Relaxed structures: Cmc21 Ca3Ti2O7(100) on I4/mmm SrO2(001)

2 cells of Ca3Ti2O7(100) on 5 of SrO2(001), with [01-1] along [120]; the film is strained by +3.4% and +2.7% in the plane and −2.3% along its normal. The learned potential PET-MAD placed the film on the substrate, for up to three pairs of terminations. DFT then relaxed up to 6 Å on each side of the interface, with the rest of the substrate held and the rest of the film rigid, and the same atoms of each slab alone.

The interface (24 Ca, 116 O, 30 Sr and 16 Ti atoms), relaxed in r2SCAN+rVV10:
186
Lattice="3.5317 7.0633 0 -7.0633 3.5317 0 0 0 50.4" pbc="T T F"
O -3.536 3.525 6.588
O -0.004 3.525 6.588
O -3.536 7.056 6.588
O -0.004 7.056 6.588
O 3.528 7.056 6.588
Sr -1.77 1.759 7.386
Sr -5.301 5.291 7.386
Sr -1.77 5.291 7.386
Sr 1.762 5.291 7.386
Sr -1.77 8.822 7.386
O -3.535 3.525 8.096
O -0.003 3.525 8.096
O -3.535 7.057 8.096
O -0.003 7.057 8.096
O 3.528 7.057 8.096
O -1.775 1.771 9.94
O -5.307 5.303 9.94
O -1.775 5.303 9.94
O 1.756 5.303 9.94
O -1.775 8.835 9.94
Sr -3.536 3.532 10.691
Sr -0.005 3.532 10.691
Sr -3.536 7.064 10.691
Sr -0.005 7.064 10.691
Sr 3.527 7.064 10.691
O -1.766 1.766 11.431
O -5.298 5.298 11.431
O -1.766 5.298 11.431
O 1.766 5.298 11.431
O -1.766 8.829 11.431
O 0 0 13.253
O -3.532 3.532 13.253
O 0 3.532 13.253
O -3.532 7.063 13.253
O 0 7.063 13.253
Sr -1.766 1.766 14.002
Sr -5.298 5.298 14.002
Sr -1.766 5.298 14.002
Sr 1.766 5.298 14.002
Sr -1.766 8.829 14.002
O 0 0 14.751
O -3.532 3.532 14.751
O 0 3.532 14.751
O -3.532 7.063 14.751
O 0 7.063 14.751
O -1.766 1.766 16.573
O -5.298 5.298 16.573
O -1.766 5.298 16.573
O 1.766 5.298 16.573
O -1.766 8.829 16.573
Sr 0 0 17.322
Sr -3.532 3.532 17.322
Sr 0 3.532 17.322
Sr -3.532 7.063 17.322
Sr 0 7.063 17.322
O -1.766 1.766 18.071
O -5.298 5.298 18.071
O -1.766 5.298 18.071
O 1.766 5.298 18.071
O -1.766 8.829 18.071
O 0 0 19.894
O -3.532 3.532 19.894
O 0 3.532 19.894
O -3.532 7.063 19.894
O 0 7.063 19.894
Sr -1.742 1.748 20.633
Sr -5.301 5.278 20.65
Sr -1.772 5.316 20.629
Sr 1.78 5.314 20.644
Sr -1.793 8.817 20.656
O -3.54 3.486 21.373
O 0.039 3.542 21.372
O -3.582 7.069 21.389
O 0.018 7.095 21.38
O -3.514 10.581 21.39
O -1.789 5.384 23.088
O -1.66 1.791 23.192
O -5.312 5.21 23.312
O 1.75 5.358 23.323
O -1.845 8.793 23.34
Sr -3.465 3.507 23.804
Sr -0.025 3.587 23.8
Sr -0.014 7.125 23.919
Sr -3.64 6.995 24.096
Sr -3.518 10.529 24.288
O -1.783 5.297 24.59
O -1.701 1.83 24.691
O -5.242 5.16 24.812
O 1.591 5.295 24.811
O -1.734 8.736 24.833
O -3.519 10.168 26.832
O -4.325 6.817 26.883
O 0.592 8.241 26.94
O -1.881 4.431 26.965
Ca -0.92 2.336 27.136
Ca -4.19 4.475 27.118
Ca 1.324 6.053 27.135
Ca -2.367 8.034 27.117
O 0.497 4.329 28.406
O -6.128 5.135 28.417
O -4.823 2.607 28.458
O -0.948 6.781 28.498
Ti -1.53 5.005 28.677
Ti -4.985 6.872 28.66
Ti 0.247 8.54 28.756
Ti -3.237 10.404 28.752
O 2.003 7.318 29.04
O -3.828 8.395 29.003
O -2.106 2.91 29.08
O -3.339 5.505 29.058
Ca -0.485 2.244 30.644
O -6.332 3.435 30.611
Ca -4.02 3.906 30.632
O -1.056 5.021 30.622
Ca 1.219 5.693 30.634
O -5.36 6.687 30.599
Ca -2.344 7.367 30.606
O -0.163 8.318 30.636
O -2.111 3.016 32.196
O -3.291 5.567 32.193
O 2.007 7.333 32.193
O -3.877 8.314 32.196
Ti -1.504 5.043 32.512
Ti -5.024 6.825 32.518
Ti 0.274 8.591 32.518
Ti -3.269 10.341 32.512
O -4.825 2.53 32.778
O 0.472 4.296 32.778
O -6.114 5.035 32.772
O -0.817 6.801 32.772
Ca -0.722 2.508 34.148
Ca -2.488 7.805 34.148
Ca -4.12 4.341 34.153
Ca 1.178 6.107 34.153
O -2.782 1.392 34.369
O -1.778 4.662 34.366
O -4.548 6.689 34.369
O -3.544 9.959 34.366
O -0.133 2.275 36.332
O -4.427 3.781 36.335
O 0.871 5.547 36.335
O -1.899 7.572 36.332
Ca -6.77 3.457 36.548
Ca -1.473 5.222 36.548
Ca -5.139 6.923 36.553
Ca 0.159 8.688 36.553
O -2.178 3.412 37.921
O -3.465 5.919 37.931
O 1.833 7.685 37.931
O -3.944 8.71 37.921
Ti -0.612 2.408 38.183
Ti -4.155 4.158 38.189
Ti 1.143 5.924 38.189
Ti -2.378 7.705 38.183
O 0.536 3.902 38.505
O -5.94 4.686 38.509
O -0.642 6.452 38.509
O -1.23 9.199 38.505
O -0.993 2.193 40.078
O -3.692 4.215 40.079
Ca -1.411 4.817 40.06
O 1.606 5.981 40.079
Ca -4.95 6.582 40.061
O -2.759 7.49 40.078
Ca 0.347 8.348 40.061
Ca -3.177 10.114 40.06
O 0.566 3.872 41.662
O -5.952 4.642 41.656
O -0.655 6.408 41.656
O -1.2 9.169 41.662
Ti -0.617 2.417 42
Ti -4.142 4.183 41.997
Ti 1.156 5.949 41.997
Ti -2.383 7.714 42
O -2.172 3.446 42.272
O -3.506 5.946 42.262
O 1.792 7.711 42.262
O -3.938 8.744 42.272
Ca -6.714 3.524 43.55
Ca -1.417 5.289 43.55
Ca -5.219 6.963 43.547
Ca 0.078 8.728 43.547
O -0.106 2.24 43.791
O -4.438 3.744 43.792
O 0.86 5.51 43.792
O -1.872 7.537 43.791

The strained slab of Cmc21 Ca3Ti2O7(100) alone (24 Ca, 56 O and 16 Ti atoms), relaxed in r2SCAN+rVV10:
96
Lattice="3.5317 7.0633 0 -7.0633 3.5317 0 0 0 30.24" pbc="T T F"
O -1.815 4.614 6.678
O -4.535 6.65 6.679
O 0.763 8.415 6.679
O -3.581 9.912 6.678
Ca -0.828 2.539 6.918
Ca -4.08 4.4 6.919
Ca 1.218 6.165 6.919
Ca -2.594 7.837 6.918
O -4.835 2.578 8.198
O 0.462 4.344 8.198
O -6.194 5.068 8.203
O -0.896 6.834 8.203
Ti -1.505 5.056 8.473
Ti -5.05 6.82 8.473
Ti 0.248 8.585 8.473
Ti -3.271 10.353 8.473
O -2.096 2.978 8.817
O -3.327 5.51 8.82
O 1.97 7.276 8.82
O -3.862 8.275 8.817
Ca -0.549 2.126 10.408
O -6.361 3.342 10.387
Ca -4.061 3.902 10.41
O -1.063 5.108 10.387
Ca 1.236 5.668 10.41
O -5.434 6.605 10.389
Ca -2.315 7.423 10.408
O -0.137 8.371 10.389
O -2.129 3.006 11.966
O -3.308 5.557 11.963
O 1.989 7.322 11.963
O -3.895 8.303 11.966
Ti -1.521 5.032 12.282
Ti -5.042 6.814 12.288
Ti 0.256 8.58 12.288
Ti -3.287 10.33 12.282
O -4.843 2.519 12.548
O 0.454 4.285 12.548
O -6.132 5.025 12.542
O -0.835 6.791 12.542
Ca -0.74 2.497 13.918
Ca -4.137 4.331 13.923
Ca 1.16 6.096 13.923
Ca -2.506 7.795 13.918
O -1.796 4.651 14.136
O -4.566 6.679 14.139
O 0.732 8.445 14.139
O -3.562 9.949 14.136
O -0.15 2.264 16.102
O -4.445 3.771 16.105
O 0.853 5.536 16.105
O -1.916 7.562 16.102
Ca -6.788 3.446 16.318
Ca -1.49 5.212 16.318
Ca -5.157 6.912 16.323
Ca 0.141 8.678 16.323
O -2.196 3.402 17.691
O -3.483 5.909 17.7
O 1.815 7.675 17.7
O -3.962 8.699 17.691
Ti -0.63 2.397 17.953
Ti -4.173 4.147 17.959
Ti 1.125 5.913 17.959
Ti -2.396 7.695 17.953
O 0.518 3.891 18.275
O -5.958 4.676 18.279
O -0.66 6.442 18.279
O -1.248 9.189 18.275
O -1.01 2.182 19.847
O -3.709 4.205 19.849
Ca -1.429 4.806 19.83
O 1.588 5.971 19.849
Ca -4.968 6.572 19.831
O -2.776 7.48 19.847
Ca 0.329 8.338 19.831
Ca -3.195 10.104 19.83
O 0.548 3.861 21.432
O -5.97 4.632 21.426
O -0.673 6.398 21.426
O -1.217 9.159 21.432
Ti -0.635 2.406 21.77
Ti -4.159 4.172 21.767
Ti 1.138 5.938 21.767
Ti -2.401 7.704 21.77
O -2.19 3.436 22.042
O -3.524 5.935 22.032
O 1.774 7.701 22.032
O -3.956 8.733 22.042
Ca -6.732 3.513 23.319
Ca -1.435 5.279 23.319
Ca -5.237 6.952 23.316
Ca 0.06 8.718 23.316
O -0.124 2.229 23.561
O -4.455 3.733 23.562
O 0.842 5.499 23.562
O -1.89 7.526 23.561
